Relaxed structures from a DFT study of a Si dangling bond (backed by one Ge, one O and one Si) near the interface of HfO2/SiO2 on Si0.75Ge0.25(001) strained to Si

They can include metastable forms and reference structures, such as a clean host or a free molecule. Learned potentials proposed many of the starting structures, and made any amorphous part.

A reaction's end (Ge22H7Hf33NO130Si100), relaxed in r2SCAN:
293
Lattice="10.8885 0 0 0 10.8885 0 1.0626 -0.3853 38.1647" pbc="T T T"
O 2.839 2.771 0.08
O 8.309 8.139 0.129
Si 4.044 3.869 0.226
Si 9.472 9.277 0.205
Si 1.591 1.754 0.333
Si 1.995 7.065 0.3
Si 4.067 9.395 0.281
Si 7.202 6.986 0.407
Si 7.499 1.809 0.493
Si 9.14 3.578 0.489
Ge 2.826 0.063 1.543
Si 0.241 8.147 1.503
Si 8.513 0.058 1.639
Si 5.674 2.783 1.612
Si 3.069 5.513 1.642
Ge 5.586 8.188 1.632
Ge 8.302 5.396 1.737
Ge 0.065 2.762 1.768
Si 4.293 1.383 2.94
Ge 1.557 4.217 2.998
Si 9.807 6.798 2.964
Si 1.518 9.53 2.972
Ge 7.018 9.62 2.972
Si 6.914 4.099 3.137
Si 4.335 6.813 3.112
Si 9.765 1.3 3.177
Si 5.613 0.05 4.374
Ge 2.931 2.744 4.36
Si 8.345 2.721 4.428
Si 0.203 5.515 4.434
Si 2.911 8.207 4.368
Ge 8.401 8.168 4.351
Si 0.258 -0.037 4.472
Si 5.65 5.481 4.517
Si 1.588 1.376 5.806
Si 6.976 1.375 5.754
Si 4.258 4.114 5.787
Si 9.736 4.105 5.777
Si 7.041 6.839 5.827
Si 1.569 6.86 5.754
Si 9.741 9.527 5.777
Si 4.284 9.555 5.766
Ge 8.356 0.012 7.139
Ge 5.613 2.725 7.144
Si 2.967 0.048 7.164
Si 0.21 2.745 7.16
Ge 2.908 5.493 7.165
Si 8.414 5.481 7.169
Si 5.654 8.204 7.166
Ge 11.072 8.152 7.167
Si 9.737 1.382 8.526
Si 1.543 4.118 8.55
Ge 7.004 4.127 8.536
Ge 1.573 9.569 8.538
Si 4.294 1.377 8.583
Si 4.318 6.831 8.552
Si 9.729 6.805 8.599
Si 7.006 9.544 8.561
Si 5.689 0.036 9.935
Si 11.039 0.006 9.899
Si 2.952 2.804 9.893
Si 5.644 5.478 9.941
Si 8.362 8.191 9.935
Ge 8.356 2.709 9.953
Si 11.098 5.458 9.959
Ge 2.958 8.183 9.966
Si 1.558 1.397 11.113
Si 4.321 4.119 11.346
Si 9.7 4.12 11.292
Si 1.557 6.818 11.344
Si 7.002 6.832 11.289
Si 4.375 9.572 11.296
Si 9.689 9.557 11.34
Si 6.997 1.352 11.402
Ge 2.968 0.137 12.508
Ge 11.048 2.637 12.526
Si 2.999 5.527 12.702
Ge 8.339 5.481 12.715
Ge 5.705 8.199 12.743
Si 11.065 8.203 12.695
Si 8.335 -0.02 12.796
Si 5.662 2.746 12.768
Ge 1.561 4.04 13.844
Si 1.65 9.632 13.864
H 1.636 7.076 14.039
Si 9.762 1.318 14.069
Si 4.292 1.353 14.091
Si 9.741 6.835 14.126
Si 6.987 4.105 14.179
Si 4.272 6.927 14.18
Ge 7.045 9.525 14.354
H 1.6 6.833 14.753
Si 2.619 2.498 15.243
Si 10.951 5.165 15.248
Si 0.536 0.174 15.304
Si 8.711 2.96 15.34
Si 3.288 8.814 15.344
Si 5.079 10.446 15.412
Si 5.831 5.753 15.468
Si 8.233 7.82 15.65
O 1.556 1.369 15.766
O 9.834 4.075 15.828
O 7.041 6.745 15.943
H 2.117 5.406 16.406
N 1.198 5.816 16.351
O 2.997 3.307 16.608
O 8.166 2.18 16.674
O 11.171 10.233 16.709
H 5.336 0.002 16.813
O 2.487 8.681 16.815
O 5.075 5.379 16.875
H 1.032 6.462 17.102
O 8.873 8.067 17.153
Si 1.263 9.348 17.671
O 6.442 3.521 18.051
Si 7.829 2.689 18.172
Si 2.563 3.314 18.171
O 10.001 5.875 18.182
Si 5.282 4.621 18.283
O 11.224 8.18 18.328
O 1.033 3.861 18.363
Si 9.76 7.472 18.378
O 9.185 3.441 18.692
O 2.703 1.824 18.752
O 3.799 4.178 18.813
Si 10.467 4.452 18.85
O 1.911 10.213 18.874
O 7.416 1.47 19.125
O 5.918 5.548 19.454
Si 2.05 0.709 19.708
O 9.004 7.731 19.812
O 0.558 1.259 20.069
O 6.647 10.046 20.152
Si 7.511 0.523 20.419
O 10.675 4.75 20.415
O 9.111 0.244 20.599
Si 6.354 5.17 20.972
O 2.908 0.527 21.059
Si 10.371 1.016 21.226
O 7.795 4.513 21.256
Si 9.174 7.975 21.41
Hf 5.97 8.783 21.485
O 5.25 4.14 21.602
O 6.354 6.645 21.672
O 7.056 1.187 21.813
O 3.217 5.737 21.834
O 10.338 8.942 21.771
Hf 9.676 4.441 22.017
O 4.117 8.211 22.05
O 10.007 2.399 22.068
O 7.828 8.553 22.228
O 2.824 3.117 22.333
O 9.294 6.564 22.26
O 1.519 7.679 22.325
Si 3.856 4.344 22.36
O 11.02 0.264 22.51
Si 2.983 7.166 22.541
O 5.363 10.261 22.746
Hf 3.124 1.012 22.965
O 11.262 4.794 23.322
Hf 0.667 9.218 23.304
Hf 7.551 6.62 23.504
O 2.559 9.933 23.468
Hf 6.554 0.831 23.702
O 4.88 1.941 23.751
O 1.565 1.793 23.908
O 3.81 4.58 24.018
O 6.44 4.989 23.985
Hf 10.409 1.52 24.13
O 8.829 4.848 24.125
O 8.382 1.967 24.172
O 3.319 7.187 24.216
O 5.85 7.597 24.207
Hf 1.816 3.809 24.346
Hf 4.412 9.175 24.297
O 11.434 7.81 24.835
Hf 10.402 6.016 24.904
O 10.607 10.582 24.905
O 8.701 7.435 24.957
O 6.196 10.129 25.059
O 3.692 0.32 25.224
Hf 7.473 3.588 25.181
Hf 5.01 5.903 25.151
O 10.973 3.053 25.43
O 1.352 5.461 25.639
O 6.556 1.652 25.714
Hf 4.516 2.18 25.89
O 2.691 2.991 26.07
O 5.56 3.992 26.097
Hf 2.13 7.297 26.181
O 3.691 8.754 26.2
O 6.673 6.252 26.488
O 3.733 6.003 26.676
O 8.576 9.751 26.692
O 9.762 5.976 26.778
Hf 6.791 -0.264 26.925
O 1.43 0.755 27.016
Hf 8.271 7.568 26.952
O 1.256 9.101 27.037
Hf 10.495 10.399 26.961
O 7.97 3.738 27.072
Hf 2.994 10.454 27.073
O 9.898 1.432 27.202
Hf 0.914 2.695 27.328
O 4.667 0.869 27.519
O 6.467 8.796 27.722
Hf 6.484 4.897 28.059
O 1.92 6.885 28.24
O 9.948 7.928 28.186
O 7.242 1.114 28.357
O 10.364 3.895 28.368
Hf 8.851 2.477 28.544
O 2.216 3.772 28.487
O 4.88 3.649 28.62
Hf 3.354 5.452 28.662
O 7.997 6.155 28.715
Hf 9.929 5.836 28.918
O 5.2 6.369 29.014
O 2.746 9.702 29.033
O 10.594 10.315 29.043
Hf 11.697 8.493 29.145
Hf 5.574 1.862 29.37
O 0.901 1.848 29.512
O 7.275 3.452 29.569
Hf 5.742 8.308 29.555
O 5.387 10.465 29.825
O 3.705 1.488 30.061
O 11.043 6.918 30.28
O 9.254 1.863 30.438
Hf 2.334 2.95 30.367
O 2.882 5.092 30.548
O 7.36 8.188 30.531
Hf 3.583 10.343 30.685
Hf 10.876 0.472 30.752
O 9.514 4.649 30.898
O 4.378 8.45 31.052
O 0.896 9.343 31.053
O 5.827 2.487 31.401
Hf 7.905 3.226 31.56
O 1.924 0.838 31.766
O 1.03 3.668 31.816
Si 10.552 4.485 32.117
Si 7.687 8.387 32.101
O 3.477 3.36 32.237
O 7.049 4.913 32.231
Hf 11.141 7.85 32.307
O 9.857 0.076 32.442
O 2.369 7.192 32.423
O 9.148 7.825 32.368
O 7.438 9.934 32.474
Hf 2.488 5.164 32.625
Si 4.809 2.582 32.677
O 7.78 1.687 32.792
O 11.209 5.794 32.786
O 6.474 7.574 32.914
O 3.188 9.819 32.862
O 4.241 1.097 33.046
Si 8.383 0.228 33.086
O 4.7 5.924 33.102
Hf 4.03 7.932 33.123
Si 2.727 0.457 33.154
O 9.727 3.568 33.214
Si 6.35 5.92 33.249
O 5.422 3.303 34.006
O 11.178 8.707 34.094
O 1.904 0.765 34.471
O 2.414 5.173 34.586
O 8.238 0.046 34.709
O 7.164 5.823 34.66
Si 9.954 3.418 34.877
O 3.392 7.588 34.979
O 11.483 2.87 35.209
O 8.762 2.49 35.416
O 9.616 4.899 35.416
O 9.238 7.456 35.397
O 3.465 2.532 35.481
Si 5.093 2.784 35.535
Si 10.737 8.124 35.525
Si 1.934 1.951 35.588
Si 8.468 6.046 35.616
Si 2.415 6.426 35.607
Si 7.781 1.222 35.718
O 6.169 1.549 35.671
O 11.796 6.957 35.886
O 5.432 3.784 36.781
O 10.801 9.203 36.77
O 1.842 1.265 37.052
O 2.829 5.856 37.075
O 7.859 5.972 37.119
O 8.108 0.76 37.221
H 5.782 9.581 37.238
H 10.701 3.63 37.336
O 4.016 7.91 37.97

A reaction's end (Ge22H7Hf33NO130Si100), relaxed in HSE06:
293
Lattice="10.8885 0 0 0 10.8885 0 1.0626 -0.3853 38.1647" pbc="T T T"
O 2.814 2.733 0.079
O 8.285 8.108 0.125
Si 4.018 3.828 0.202
Si 9.449 9.24 0.177
Si 1.568 1.714 0.309
Si 1.972 7.038 0.264
Si 4.04 9.366 0.257
Si 7.176 6.956 0.379
Si 7.469 1.772 0.471
Si 9.104 3.536 0.472
Ge 2.8 0.029 1.525
Si 0.218 8.111 1.474
Si 8.488 0.021 1.608
Si 5.647 2.747 1.59
Si 3.042 5.481 1.605
Ge 5.556 8.154 1.606
Ge 10.923 2.724 1.74
Ge 8.272 5.361 1.712
Si 4.268 1.348 2.915
Si 9.783 6.762 2.931
Si 1.489 9.493 2.946
Ge 6.99 9.588 2.94
Ge 1.527 4.188 2.962
Si 9.736 1.262 3.148
Si 6.884 4.064 3.111
Si 4.305 6.776 3.082
Si 5.585 0.015 4.344
Ge 2.901 2.712 4.323
Ge 8.374 8.132 4.313
Si 2.883 8.172 4.338
Si 8.318 2.686 4.394
Si 0.173 5.48 4.402
Si 0.23 10.815 4.441
Si 5.62 5.447 4.486
Si 6.947 1.341 5.718
Si 9.706 4.069 5.743
Si 1.538 6.827 5.719
Si 4.257 9.522 5.733
Si 9.712 9.492 5.74
Si 1.56 1.343 5.769
Si 4.227 4.08 5.751
Si 7.014 6.806 5.79
Si 2.94 0.019 7.126
Ge 8.328 -0.023 7.099
Ge 5.583 2.692 7.106
Si 11.07 2.708 7.121
Si 8.383 5.447 7.131
Ge 2.876 5.457 7.125
Ge 11.041 8.121 7.132
Si 5.63 8.17 7.128
Si 4.265 1.345 8.547
Si 9.71 1.346 8.485
Si 1.513 4.079 8.511
Ge 6.971 4.096 8.498
Si 4.29 6.795 8.504
Ge 1.542 9.544 8.499
Si 6.98 9.51 8.524
Si 9.695 6.772 8.56
Si 5.663 0.005 9.892
Si 11.008 -0.023 9.865
Ge 8.331 2.675 9.906
Si 2.921 2.769 9.858
Si 5.604 5.444 9.899
Si 11.067 5.422 9.909
Ge 2.936 8.153 9.912
Si 8.332 8.157 9.9
Si 1.526 1.37 11.082
Si 9.672 4.089 11.242
Si 6.956 6.802 11.241
Si 4.347 9.538 11.244
Si 4.283 4.09 11.311
Si 1.533 6.784 11.281
Si 9.668 9.518 11.303
Si 6.972 1.321 11.354
Ge 2.93 0.083 12.461
Ge 11.03 2.632 12.494
Si 11.064 8.154 12.632
Si 8.311 -0.05 12.745
Si 5.634 2.712 12.719
Ge 8.3 5.447 12.651
Si 2.954 5.515 12.651
Ge 5.658 8.166 12.701
Ge 1.539 4.051 13.825
Si 1.613 9.569 13.825
Si 4.259 1.31 14.027
Si 9.741 1.291 14.011
Si 9.713 6.821 14.027
Si 6.955 4.076 14.128
Si 4.212 6.886 14.138
Ge 7.015 9.495 14.296
Si 0.521 0.158 15.243
Si 2.613 2.483 15.177
Si 10.888 5.182 15.173
Si 8.687 2.932 15.273
Si 3.231 8.747 15.292
Si 5.029 10.389 15.334
Si 5.815 5.742 15.411
Si 8.233 7.808 15.58
O 1.54 1.358 15.67
O 9.787 4.072 15.726
O 7.029 6.744 15.85
H 0.763 5.783 16.285
O 3.025 3.276 16.529
O 8.183 2.148 16.616
H 5.263 -0.082 16.749
O 11.182 10.244 16.662
O 5.088 5.414 16.839
O 2.467 8.641 16.781
O 8.885 8.053 17.072
Si 1.261 9.358 17.627
O 6.459 3.52 17.917
Si 7.853 2.707 18.099
Si 2.561 3.349 18.075
O 10.049 5.91 18.118
O 1.053 3.966 18.206
Si 5.299 4.595 18.21
Si 9.776 7.491 18.318
O 11.206 8.251 18.327
O 9.203 3.487 18.571
H 5.373 8.34 18.578
O 2.646 1.872 18.694
O 3.81 4.177 18.728
Si 10.485 4.485 18.773
O 1.98 10.231 18.793
O 7.441 1.548 19.112
H 3.977 8.871 19.233
O 5.923 5.49 19.405
H 4.41 7.295 19.382
N 4.766 8.244 19.385
Si 2.046 0.732 19.651
O 8.993 7.734 19.735
O 11.431 1.229 20.01
O 6.651 10.136 20.11
O 10.675 4.706 20.345
Si 7.513 0.581 20.396
O 9.103 0.271 20.564
Si 6.325 5.137 20.944
O 2.909 0.538 20.987
Si 10.37 1.018 21.187
O 7.769 4.496 21.221
Si 9.12 7.966 21.342
Hf 5.871 8.781 21.32
O 5.212 4.11 21.553
O 6.272 6.61 21.628
O 7.058 1.242 21.785
O 3.218 5.747 21.806
O 10.275 8.92 21.765
O 10.017 2.399 22.029
Hf 9.664 4.446 21.964
O 7.742 8.509 22.096
O 9.246 6.549 22.179
O 4.105 8.214 22.175
O 2.788 3.121 22.293
Si 3.83 4.334 22.327
O 1.507 7.678 22.285
O 11.01 0.253 22.461
Si 2.953 7.146 22.562
O 5.293 10.291 22.668
Hf 3.105 0.988 22.919
O 11.234 4.791 23.279
Hf 11.522 9.207 23.271
Hf 7.499 6.615 23.436
O 2.515 9.939 23.434
Hf 6.509 0.821 23.639
O 4.836 1.936 23.708
O 1.547 1.786 23.86
O 3.786 4.564 23.98
O 6.419 4.977 23.955
Hf 10.392 1.513 24.082
O 8.367 1.955 24.14
O 8.804 4.832 24.059
O 3.269 7.14 24.222
O 5.824 7.557 24.22
Hf 4.408 9.151 24.229
Hf 1.79 3.795 24.309
O 11.402 7.792 24.796
Hf 10.366 6 24.86
O 8.662 7.4 24.903
O 10.584 10.575 24.859
O 6.191 10.108 24.984
Hf 7.455 3.573 25.139
Hf 4.99 5.872 25.137
O 3.679 0.306 25.186
O 10.953 3.033 25.387
O 6.521 1.634 25.647
O 1.311 5.446 25.6
Hf 4.486 2.16 25.839
O 2.662 2.978 26.028
O 5.539 3.968 26.064
Hf 2.104 7.277 26.143
O 3.652 8.743 26.14
O 6.647 6.224 26.475
O 8.56 9.724 26.645
O 3.702 5.983 26.654
O 9.719 5.955 26.733
Hf 8.246 7.538 26.906
Hf 10.479 10.387 26.915
Hf 6.778 10.606 26.856
O 1.409 0.734 26.977
O 7.935 3.708 27.039
O 1.229 9.081 27.002
Hf 2.974 10.431 27.027
O 9.885 1.416 27.168
Hf 0.891 2.673 27.289
O 4.644 0.856 27.474
O 6.447 8.792 27.682
Hf 6.463 4.873 28.035
O 9.927 7.889 28.146
O 1.896 6.863 28.207
O 7.213 1.091 28.298
O 10.335 3.871 28.329
Hf 8.823 2.452 28.502
O 2.191 3.747 28.456
O 4.86 3.634 28.602
Hf 3.331 5.43 28.629
O 7.976 6.129 28.686
Hf 9.906 5.817 28.873
O 5.171 6.356 28.984
O 2.727 9.678 28.993
O 10.572 10.286 28.996
Hf 11.672 8.468 29.101
Hf 5.549 1.828 29.327
O 0.877 1.824 29.489
O 7.251 3.414 29.538
Hf 5.723 8.299 29.514
O 5.356 10.447 29.784
O 3.683 1.465 30.028
O 11.013 6.897 30.242
Hf 2.312 2.927 30.333
O 9.219 1.822 30.393
O 2.849 5.061 30.514
O 7.336 8.187 30.499
Hf 3.556 10.323 30.646
Hf 10.846 0.442 30.707
O 9.499 4.598 30.888
O 4.366 8.44 31.021
O 0.865 9.315 31.009
O 5.812 2.445 31.374
Hf 7.884 3.191 31.524
O 1.903 0.801 31.732
O 1.022 3.639 31.797
Si 10.541 4.447 32.099
Si 7.673 8.369 32.064
O 3.469 3.341 32.195
O 7.033 4.874 32.215
O 9.131 7.806 32.324
Hf 11.12 7.818 32.263
O 9.84 0.051 32.406
O 2.357 7.167 32.389
O 7.426 9.909 32.458
Si 4.789 2.551 32.642
Hf 2.474 5.14 32.587
O 11.2 5.765 32.743
O 7.778 1.663 32.768
O 3.172 9.795 32.829
O 6.469 7.545 32.876
O 4.21 1.075 33.015
Si 8.374 0.204 33.057
Si 2.703 0.428 33.119
O 4.695 5.909 33.074
Hf 4.017 7.908 33.083
O 9.738 3.538 33.212
Si 6.343 5.897 33.218
O 5.391 3.263 33.98
O 11.151 8.666 34.061
O 1.883 0.74 34.437
O 2.403 5.158 34.551
O 7.154 5.804 34.631
O 8.232 0.021 34.681
Si 9.949 3.385 34.867
O 3.385 7.569 34.944
O 11.474 2.837 35.214
O 8.763 2.452 35.404
O 9.593 4.86 35.411
O 9.231 7.415 35.38
O 3.452 2.484 35.47
Si 5.076 2.741 35.505
Si 10.725 8.09 35.494
O 6.162 1.519 35.638
Si 1.92 1.908 35.567
Si 8.452 6.014 35.592
Si 2.411 6.409 35.567
Si 7.773 1.193 35.69
O 11.796 6.939 35.859
O 10.779 9.161 36.747
O 5.409 3.73 36.762
O 1.835 1.212 37.027
O 2.819 5.839 37.038
O 7.834 5.951 37.092
O 8.08 0.734 37.199
H 5.756 9.556 37.218
H 10.661 3.587 37.319
O 3.983 7.892 37.953

A reaction's end (Ge22H7Hf33NO130Si100), relaxed in HSE06:
293
Lattice="10.8885 0 0 0 10.8885 0 1.0626 -0.3853 38.1647" pbc="T T T"
O 2.84 2.758 0.106
Si 4.042 3.855 0.241
O 8.311 8.133 0.156
Si 9.473 9.267 0.219
Si 1.594 1.741 0.346
Si 1.995 7.064 0.307
Si 4.064 9.391 0.294
Si 7.202 6.983 0.42
Si 7.493 1.8 0.512
Si 9.129 3.563 0.51
Si 0.242 8.139 1.514
Si 8.511 0.048 1.648
Ge 2.825 0.055 1.562
Si 5.67 2.774 1.629
Si 3.066 5.507 1.645
Ge 5.582 8.181 1.643
Ge 0.061 2.75 1.777
Ge 8.298 5.388 1.751
Si 4.292 1.375 2.953
Ge 1.553 4.213 3
Si 9.808 6.79 2.971
Si 1.514 9.521 2.984
Ge 7.015 9.614 2.979
Si 6.909 4.091 3.149
Si 4.332 6.801 3.119
Si 9.762 1.288 3.185
Si 5.611 0.042 4.381
Ge 2.927 2.739 4.363
Si 8.344 2.713 4.431
Si 0.2 5.507 4.438
Si 2.909 8.198 4.372
Ge 8.399 8.159 4.353
Si 0.255 -0.046 4.479
Si 5.646 5.473 4.525
Si 1.584 1.37 5.808
Si 6.974 1.368 5.754
Si 4.253 4.106 5.79
Si 9.733 4.097 5.778
Si 7.039 6.831 5.83
Si 1.566 6.852 5.753
Si 4.282 9.547 5.768
Si 9.738 9.519 5.779
Ge 8.354 0.005 7.137
Ge 5.609 2.717 7.142
Si 2.965 0.042 7.161
Si 0.207 2.738 7.158
Ge 2.904 5.487 7.164
Si 8.413 5.473 7.167
Ge 11.068 8.143 7.166
Si 5.652 8.197 7.164
Si 9.735 1.376 8.522
Si 1.539 4.11 8.546
Ge 7.001 4.12 8.531
Si 4.316 6.825 8.548
Ge 1.571 9.563 8.533
Si 4.291 1.368 8.582
Si 9.726 6.797 8.597
Si 7.002 9.537 8.557
Si 5.687 0.029 9.93
Si 11.035 -0.001 9.89
Ge 8.353 2.701 9.947
Si 2.949 2.797 9.886
Si 5.64 5.471 9.932
Si 8.359 8.185 9.927
Si 11.096 5.45 9.952
Ge 2.958 8.178 9.959
Si 1.555 1.389 11.1
Si 4.319 4.113 11.334
Si 9.698 4.115 11.282
Si 1.555 6.812 11.334
Si 6.996 6.827 11.275
Si 4.375 9.565 11.29
Si 9.684 9.554 11.329
Si 6.993 1.344 11.396
Ge 2.965 0.131 12.497
Ge 11.045 2.627 12.511
Si 3.003 5.526 12.686
Ge 8.334 5.479 12.697
Ge 5.704 8.191 12.734
Si 11.061 8.199 12.677
Si 8.333 -0.026 12.785
Si 5.658 2.74 12.755
Ge 1.562 4.038 13.819
Si 1.645 9.621 13.849
H 1.639 7.052 13.971
Si 4.288 1.348 14.078
Si 9.759 1.313 14.056
Si 9.735 6.837 14.102
Si 6.985 4.103 14.158
Si 4.268 6.92 14.172
Ge 7.044 9.517 14.34
H 1.598 6.816 14.691
Si 2.616 2.497 15.225
Si 10.944 5.167 15.211
Si 0.537 0.172 15.284
Si 8.708 2.962 15.318
Si 3.283 8.808 15.324
Si 5.075 10.437 15.387
Si 5.836 5.748 15.455
Si 8.235 7.817 15.638
O 1.553 1.368 15.733
O 9.827 4.082 15.787
O 7.045 6.742 15.919
N 1.186 5.828 16.309
H 2.082 5.379 16.401
O 2.982 3.306 16.592
O 8.166 2.191 16.656
O 11.18 10.24 16.693
H 5.328 -0.017 16.79
O 2.497 8.696 16.802
O 5.095 5.368 16.864
H 1.005 6.461 17.066
O 8.876 8.057 17.14
Si 1.271 9.357 17.654
O 6.45 3.514 18.052
Si 7.84 2.692 18.157
Si 2.562 3.318 18.155
O 10.015 5.888 18.189
Si 5.291 4.614 18.273
O 11.23 8.191 18.305
O 1.042 3.885 18.354
Si 9.769 7.481 18.368
O 2.685 1.831 18.739
O 9.193 3.453 18.664
O 3.806 4.169 18.789
Si 10.472 4.459 18.844
O 1.912 10.22 18.861
O 7.443 1.47 19.113
O 5.916 5.538 19.449
Si 2.042 0.714 19.696
O 9.025 7.75 19.804
O 11.438 1.249 20.064
O 6.646 10.056 20.14
Si 7.512 0.528 20.41
O 10.665 4.733 20.41
O 9.107 0.244 20.609
O 2.904 0.544 21.044
Si 6.345 5.172 20.97
Si 10.369 1.015 21.225
O 7.782 4.518 21.265
Si 9.173 7.974 21.405
Hf 5.966 8.784 21.464
O 5.238 4.153 21.604
O 6.341 6.647 21.664
O 7.048 1.19 21.799
O 3.209 5.751 21.843
O 10.325 8.937 21.804
Hf 9.667 4.442 22.015
O 10.007 2.396 22.067
O 4.123 8.218 22.051
O 9.284 6.56 22.246
O 7.819 8.542 22.208
O 2.819 3.135 22.341
O 1.527 7.7 22.326
Si 3.849 4.36 22.366
O 11.021 0.267 22.508
Si 2.986 7.181 22.545
O 5.386 10.247 22.745
Hf 3.108 1.024 22.951
O 11.243 4.791 23.328
Hf 0.673 9.229 23.312
Hf 7.543 6.623 23.496
O 2.57 9.947 23.462
Hf 6.552 0.837 23.69
O 4.865 1.925 23.741
O 1.557 1.809 23.896
O 3.807 4.591 24.02
O 6.437 4.997 23.995
Hf 10.409 1.532 24.123
O 8.821 4.855 24.121
O 8.378 1.976 24.17
O 3.32 7.201 24.217
O 5.849 7.596 24.216
Hf 4.418 9.184 24.298
Hf 1.811 3.819 24.351
O 11.433 7.819 24.837
Hf 10.395 6.024 24.901
O 10.613 10.601 24.907
O 8.695 7.428 24.952
O 6.195 10.144 25.061
O 3.686 0.322 25.237
Hf 7.467 3.596 25.187
Hf 5.011 5.905 25.161
O 10.976 3.051 25.433
O 1.346 5.474 25.629
O 6.547 1.666 25.694
Hf 4.509 2.176 25.877
O 2.686 2.995 26.064
O 5.554 3.996 26.102
Hf 2.129 7.304 26.183
O 3.682 8.763 26.197
O 6.67 6.255 26.499
O 3.726 6.014 26.68
O 8.583 9.755 26.691
O 9.758 5.985 26.776
Hf 6.8 -0.256 26.923
O 1.432 0.759 27.028
Hf 8.274 7.568 26.952
O 1.256 9.108 27.044
Hf 10.502 10.414 26.963
O 7.958 3.741 27.081
Hf 2.995 10.458 27.083
O 9.905 1.442 27.216
Hf 0.913 2.697 27.334
O 4.668 0.885 27.516
O 6.48 8.811 27.73
Hf 6.486 4.907 28.069
O 1.918 6.889 28.239
O 9.95 7.921 28.189
O 7.236 1.128 28.35
O 10.361 3.901 28.37
Hf 8.848 2.486 28.55
O 2.218 3.772 28.491
O 4.885 3.669 28.641
Hf 3.355 5.456 28.664
O 7.999 6.163 28.716
Hf 9.932 5.845 28.917
O 5.194 6.385 29.016
O 2.748 9.704 29.044
O 10.598 10.314 29.041
Hf 11.696 8.497 29.147
Hf 5.573 1.869 29.372
O 0.9 1.854 29.528
O 7.276 3.453 29.579
Hf 5.748 8.322 29.561
O 5.383 10.471 29.817
O 3.709 1.494 30.067
O 11.041 6.922 30.28
O 9.245 1.856 30.436
Hf 2.335 2.956 30.373
O 2.873 5.09 30.547
O 7.36 8.206 30.544
Hf 3.589 10.353 30.692
Hf 10.872 0.471 30.753
O 9.524 4.633 30.923
O 4.393 8.469 31.064
O 0.881 9.343 31.053
O 5.835 2.479 31.412
Hf 7.909 3.225 31.569
O 1.927 0.83 31.77
O 1.045 3.67 31.833
Si 10.565 4.478 32.136
Si 7.697 8.395 32.109
O 3.492 3.372 32.231
O 7.056 4.908 32.253
Hf 11.144 7.848 32.312
O 9.862 0.083 32.446
O 2.382 7.197 32.429
O 9.155 7.832 32.366
O 7.45 9.938 32.493
Hf 2.499 5.171 32.629
Si 4.812 2.583 32.681
O 7.796 1.691 32.803
O 11.224 5.794 32.782
O 6.491 7.576 32.923
O 3.196 9.825 32.867
O 4.234 1.103 33.044
Si 8.395 0.233 33.097
O 4.718 5.938 33.113
Hf 4.04 7.937 33.132
Si 2.726 0.458 33.158
O 9.756 3.568 33.244
Si 6.365 5.927 33.261
O 5.414 3.293 34.018
O 11.173 8.698 34.103
O 1.905 0.769 34.474
O 2.427 5.188 34.588
O 8.25 0.05 34.719
O 7.176 5.831 34.672
Si 9.97 3.414 34.903
O 3.406 7.596 34.985
O 11.497 2.866 35.244
O 8.783 2.48 35.434
O 9.616 4.889 35.442
O 9.252 7.444 35.415
O 3.474 2.514 35.499
Si 5.098 2.771 35.546
Si 10.746 8.119 35.537
Si 1.943 1.938 35.606
Si 8.476 6.043 35.633
Si 2.431 6.435 35.61
Si 7.793 1.222 35.73
O 6.183 1.547 35.672
O 11.815 6.964 35.892
O 5.432 3.761 36.798
O 10.804 9.19 36.787
O 1.858 1.242 37.062
O 2.838 5.865 37.079
O 7.86 5.976 37.131
O 8.103 0.765 37.236
H 5.777 9.58 37.253
H 10.68 3.61 37.353
O 4.007 7.915 37.987
